Relaxed surfaces of LiPb (Pm-3m)

Miller indices refer to the conventional cell with roughly a = 3.5 Å. A slab's termination, or an adsorbate's site, needn't be the most stable one. Unless it was free, the lattice is the bulk crystal's, which may come from another functional.

A (100) slab (8 Li and 8 Pb atoms), relaxed in r2SCAN+rVV10:
16
Lattice="3.52 0 0 0 7.0399 0 0 0 28.4998" pbc="T T F"
Li 0 0 7.672
Pb 1.76 1.94 8.989
Pb 1.76 5.1 8.989
Li 0 0 10.709
Li 0 3.52 10.85
Pb 1.76 1.719 12.475
Pb 1.76 5.321 12.475
Li 0 3.52 14.204
Li 0 0 14.296
Pb 1.76 1.801 16.025
Pb 1.76 5.239 16.025
Li 0 0 17.65
Li 0 3.52 17.791
Pb 1.76 1.58 19.51
Pb 1.76 5.46 19.51
Li 0 3.52 20.828

A (110) slab (6 Li and 6 Pb atoms), relaxed in r2SCAN+rVV10:
12
Lattice="3.52 0 0 0 4.978 0 0 0 26.8649" pbc="T T F"
Li 0 0 7.051
Pb 1.76 2.489 7.246
Pb 1.76 0 9.519
Li 0 2.489 9.814
Li 0 0 12.028
Pb 1.76 2.489 12.319
Pb 1.76 0 14.545
Li 0 2.489 14.837
Li 0 0 17.05
Pb 1.76 2.489 17.346
Pb 1.76 0 19.619
Li 0 2.489 19.814

A (211) slab (11 Li and 11 Pb atoms), relaxed in r2SCAN+rVV10:
22
Lattice="4.978 0 0 0 6.0967 0 0 0 28.7901" pbc="T T F"
Pb 0 3.166 7.345
Li 0 0.101 7.438
Pb 2.489 1.428 8.398
Li 2.489 4.489 8.604
Li 0 1.93 10.166
Pb 0 5.02 10.193
Li 2.489 0.099 11.41
Pb 2.489 3.11 11.418
Pb 0 0.942 13.012
Li 0 3.984 12.951
Li 2.489 2.032 14.395
Pb 2.489 5.081 14.395
Li 0 0.08 15.839
Pb 0 3.122 15.778
Pb 2.489 0.955 17.373
Li 2.489 3.966 17.38
Li 0 2.135 18.624
Pb 0 5.141 18.598
Li 2.489 5.672 20.186
Pb 2.489 2.637 20.392
Pb 0 0.898 21.445
Li 0 3.963 21.352

A (210) slab (20 Li and 20 Pb atoms), relaxed in r2SCAN+rVV10:
40
Lattice="3.52 0 0 0 15.7417 0 0 0 30.1617" pbc="T T F"
Pb 1.76 14.928 7.397
Li 0 1.609 7.858
Li 0 9.786 8.269
Pb 1.76 12.089 8.697
Pb 1.76 3.899 8.822
Li 0 6.334 9.266
Li 0 14.231 9.823
Pb 1.76 0.903 10.209
Pb 1.76 8.585 10.33
Li 0 11.037 11.092
Li 0 3.067 11.302
Pb 1.76 5.522 11.665
Pb 1.76 13.331 12.052
Li 0 0.049 12.604
Li 0 7.835 12.712
Pb 1.76 10.222 13.447
Pb 1.76 2.31 13.711
Li 0 4.813 14.06
Li 0 12.552 14.374
Pb 1.76 14.968 15.025
Pb 1.76 7.07 15.137
Li 0 9.486 15.788
Li 0 1.483 16.101
Pb 1.76 3.987 16.451
Pb 1.76 11.816 16.715
Li 0 14.203 17.45
Li 0 6.247 17.558
Pb 1.76 8.708 18.11
Pb 1.76 0.775 18.497
Li 0 3.23 18.86
Li 0 11.001 19.07
Pb 1.76 13.453 19.832
Pb 1.76 5.394 19.953
Li 0 7.808 20.339
Li 0 15.704 20.896
Pb 1.76 2.397 21.34
Pb 1.76 9.949 21.465
Li 0 12.253 21.893
Li 0 4.687 22.304
Pb 1.76 7.11 22.764

A (320) slab (15 Li and 15 Pb atoms), relaxed in r2SCAN+rVV10 with the first 12 atoms held:
30
Lattice="3.52 0 0 0 12.6914 0 0 0 28.5757" pbc="T T F"
Li 0 8.786 11.603
Pb 1.76 11.227 12.091
Li 0 0.976 12.579
Pb 1.76 3.417 13.068
Li 0 5.858 13.556
Pb 1.76 8.298 14.044
Li 0 10.739 14.532
Pb 1.76 0.488 15.02
Li 0 2.929 15.508
Pb 1.76 5.369 15.996
Li 0 7.81 16.484
Pb 1.76 10.251 16.973
Pb 1.76 12.281 7.379
Li 0 2.124 7.528
Pb 1.76 4.539 8.23
Li 0 7.088 8.673
Pb 1.76 9.551 9.048
Li 0 11.902 9.821
Pb 1.76 1.66 9.953
Li 0 3.932 10.692
Pb 1.76 6.353 11.053
Li 0 12.675 17.412
Pb 1.76 2.311 18.122
Li 0 4.799 18.352
Pb 1.76 7.261 18.92
Li 0 9.673 19.429
Pb 1.76 12.086 19.85
Li 0 1.732 20.586
Pb 1.76 4.178 20.815
Li 0 6.499 21.09

A (210) slab (10 Li and 10 Pb atoms), relaxed in r2SCAN+rVV10 with the first 8 atoms held:
20
Lattice="3.52 0 0 0 7.8708 0 0 0 29.3746" pbc="T T F"
Pb 1.76 5.51 11.933
Li 0 0 12.72
Pb 1.76 2.361 13.507
Li 0 4.723 14.294
Pb 1.76 7.084 15.081
Li 0 1.574 15.868
Pb 1.76 3.935 16.655
Li 0 6.297 17.442
Pb 1.76 7.195 7.453
Li 0 1.825 7.969
Pb 1.76 4.205 8.609
Li 0 6.372 9.762
Pb 1.76 0.913 10.316
Li 0 3.239 11.042
Pb 1.76 0.756 18.329
Li 0 3.155 18.939
Pb 1.76 5.46 19.832
Li 0 7.703 20.737
Pb 1.76 2.161 21.29
Li 0 4.42 21.883

A (310) slab (14 Li and 14 Pb atoms), relaxed in r2SCAN+rVV10:
28
Lattice="3.52 0 0 0 11.1311 0 0 0 28.8904" pbc="T T F"
Pb 1.76 5.566 7.388
Li 0 0.329 7.543
Pb 1.76 2.553 8.246
Li 0 7.92 8.156
Pb 1.76 10.037 9.44
Li 0 4.498 9.679
Pb 1.76 6.832 10.412
Li 0 1.202 10.514
Li 0 8.914 11.708
Pb 1.76 3.306 11.765
Li 0 5.659 12.62
Pb 1.76 0.019 12.739
Li 0 2.182 13.951
Pb 1.76 7.754 13.986
Pb 1.76 4.49 14.904
Li 0 10.063 14.939
Pb 1.76 1.094 16.152
Li 0 6.585 16.271
Pb 1.76 8.938 17.125
Li 0 3.33 17.182
Li 0 11.042 18.376
Pb 1.76 5.412 18.479
Li 0 7.746 19.211
Pb 1.76 2.207 19.45
Pb 1.76 9.692 20.644
Li 0 4.324 20.734
Li 0 0.784 21.347
Pb 1.76 6.678 21.503
